Relaxed structures from a DFT study of interstitial Al in Re2Al (I4/mmm)

They can include metastable forms and reference structures, such as a clean host or a free molecule. Learned potentials proposed many of the starting structures, and made any amorphous part.

A periodic cell (Al33Re64), relaxed in r2SCAN:
97
Lattice="0 -11.9363 0 -11.9363 0 0 -5.9681 -5.9681 -9.5668" pbc="T T T"
Al -17.842 -14.889 -9.546
Al -9.057 -14.84 -9.487
Al -17.842 -8.99 -9.546
Al -9.057 -9.039 -9.486
Al -9.03 -5.971 -9.519
Al -5.936 -5.971 -9.442
Re -13.44 -16.425 -7.956
Re -13.47 -13.47 -8
Re -16.415 -13.429 -7.964
Re -10.444 -13.438 -7.959
Re -16.415 -10.45 -7.964
Re -13.47 -10.409 -8
Re -10.444 -10.441 -7.959
Re -13.44 -7.454 -7.956
Re -16.396 -16.415 -7.949
Re -10.486 -16.427 -7.943
Re -7.453 -16.414 -7.935
Re -7.448 -13.411 -7.945
Re -7.448 -10.468 -7.945
Re -16.396 -7.464 -7.949
Re -10.486 -7.452 -7.943
Re -7.453 -7.465 -7.935
Re -11.998 -11.939 -6.625
Re -8.918 -14.965 -6.453
Re -8.918 -8.914 -6.453
Re -14.934 -14.929 -6.408
Re -11.954 -14.931 -6.406
Re -5.954 -14.919 -6.404
Re -14.934 -11.94 -6.432
Re -8.944 -11.94 -6.377
Re -5.956 -11.94 -6.393
Re -14.934 -8.95 -6.408
Re -5.954 -8.96 -6.404
Re -11.954 -8.947 -6.406
Re -14.922 -5.971 -6.385
Re -11.956 -5.971 -6.383
Re -8.966 -5.971 -6.414
Re -5.956 -5.971 -6.399
Al -10.21 -13.722 -4.847
Al -13.549 -13.498 -4.8
Al -7.422 -13.452 -4.792
Al -4.454 -13.423 -4.765
Al -4.454 -10.456 -4.765
Al -13.549 -10.382 -4.8
Al -7.422 -10.427 -4.793
Al -10.211 -10.157 -4.847
Al -13.443 -7.471 -4.773
Al -4.473 -7.467 -4.776
Al -10.457 -7.445 -4.777
Al -7.445 -7.449 -4.795
Al -13.443 -4.472 -4.773
Al -10.457 -4.498 -4.777
Al -7.445 -4.493 -4.795
Al -4.474 -4.476 -4.776
Re -11.606 -11.94 -4.267
Re -8.914 -11.94 -3.224
Re -5.956 -11.94 -3.168
Re -11.95 -8.977 -3.161
Re -8.913 -8.915 -3.158
Re -5.97 -8.95 -3.166
Re -2.997 -8.943 -3.155
Re -11.948 -5.971 -3.166
Re -8.947 -5.971 -3.171
Re -5.98 -5.971 -3.172
Re -2.991 -5.971 -3.162
Re -11.949 -2.965 -3.161
Re -8.913 -3.028 -3.158
Re -5.97 -2.993 -3.166
Re -2.997 -3 -3.155
Re -2.932 -11.94 -3.108
Al -12.429 -11.939 -2.234
Re -10.452 -10.468 -1.671
Re -10.452 -1.475 -1.671
Re -7.465 -10.456 -1.638
Re -4.492 -10.441 -1.605
Re -10.448 -7.465 -1.643
Re -7.461 -7.456 -1.607
Re -4.495 -7.449 -1.63
Re -1.492 -7.449 -1.611
Re -10.448 -4.478 -1.643
Re -7.461 -4.486 -1.607
Re -4.495 -4.493 -1.629
Re -1.492 -4.494 -1.611
Re -7.465 -1.487 -1.638
Re -4.492 -1.501 -1.605
Re -1.67 -10.216 -1.32
Re -1.67 -1.726 -1.32
Al -8.964 -11.939 -0.017
Al -5.991 -11.939 -0.015
Al -8.977 -8.982 -0.037
Al -5.982 -8.968 -0.011
Al -11.929 -5.971 -0.016
Al -8.976 -5.971 -0.021
Al -5.974 -5.971 -0.004
Al -2.983 -5.971 -0.004
Al -8.977 -2.96 -0.037
Al -5.982 -2.975 -0.011
